Relaxed structures: In0.625Ga0.375As/AlAs on In0.375Al0.625As(001)

Each layer is strained to the substrate's lattice, and an alloy is one quasirandom cell.

A superlattice of the two layers (Al24As48Ga7In17), relaxed in r2SCAN:
96
Lattice="8.235 0 0 0 8.235 0 0 0 34.6047" pbc="T T T"
Ga 4.113 4.117 0.728
In 0.005 0 0.775
In 4.111 0 0.775
In 0.007 4.117 0.771
As 2.178 4.117 2.231
As 6.058 4.117 2.199
As 6.176 0 2.339
As 2.058 0 2.367
In 6.135 2.103 3.847
In 6.135 6.132 3.847
In 2.105 2.102 3.889
In 2.105 6.133 3.889
As 8.213 2.17 5.399
As 8.213 6.065 5.399
As 4.145 2.059 5.52
As 4.145 6.176 5.52
Ga 4.162 0 6.883
In 8.188 0 6.861
Ga 4.15 4.117 6.871
Ga 8.189 4.117 6.859
As 2.051 4.117 8.141
As 2.161 0 8.25
As 6.167 4.117 8.316
As 6.07 0 8.426
In 2.093 2.098 9.763
Ga 6.134 2.096 9.762
In 2.093 6.137 9.763
Ga 6.134 6.139 9.762
As 8.133 2.06 11.162
As 8.133 6.175 11.162
As 4.213 2.168 11.289
As 4.213 6.067 11.289
In 8.191 0 12.744
In 8.204 4.117 12.749
In 4.155 0 12.755
Ga 4.169 4.117 12.77
As 2.16 4.117 14.187
As 2.053 0 14.281
As 6.091 4.117 14.276
As 6.177 0 14.369
In 2.08 2.085 15.834
In 2.08 6.15 15.834
In 6.161 2.085 15.895
In 6.161 6.15 15.895
As 0.02 2.077 17.447
As 0.02 6.157 17.447
As 4.102 2.064 17.486
As 4.102 6.171 17.486
Al 0.01 0 18.784
Al 4.111 0 18.816
Al 0.01 4.117 18.813
Al 4.11 4.117 18.83
As 2.051 0 20.179
As 6.187 0 20.163
As 2.055 4.117 20.197
As 6.182 4.117 20.18
Al 6.182 2.057 21.541
Al 6.182 6.178 21.541
Al 2.056 2.056 21.552
Al 2.056 6.179 21.552
As 4.122 2.056 22.91
As 8.234 2.057 22.917
As 4.122 6.179 22.91
As 8.234 6.178 22.917
Al 0 0 24.281
Al 4.12 0 24.279
Al 0 4.118 24.28
Al 4.12 4.118 24.277
As 2.06 0 25.643
As 6.177 0 25.646
As 2.059 4.118 25.646
As 6.178 4.118 25.648
Al 2.058 2.057 27.01
Al 6.179 2.057 27.012
Al 2.058 6.179 27.01
Al 6.179 6.179 27.012
As 0.001 2.051 28.384
As 4.118 2.056 28.371
As 0.001 6.184 28.384
As 4.118 6.179 28.371
Al 4.119 0 29.739
Al 0 4.118 29.736
Al 4.119 4.118 29.729
Al 0 0 29.769
As 2.079 0 31.126
As 6.159 0 31.129
As 2.062 4.117 31.092
As 6.174 4.117 31.095
Al 2.076 2.074 32.474
Al 6.16 2.074 32.481
Al 2.076 6.161 32.474
Al 6.16 6.161 32.481
As 0.004 2.058 33.784
As 0.004 6.177 33.784
As 4.114 2.144 33.862
As 4.114 6.091 33.862
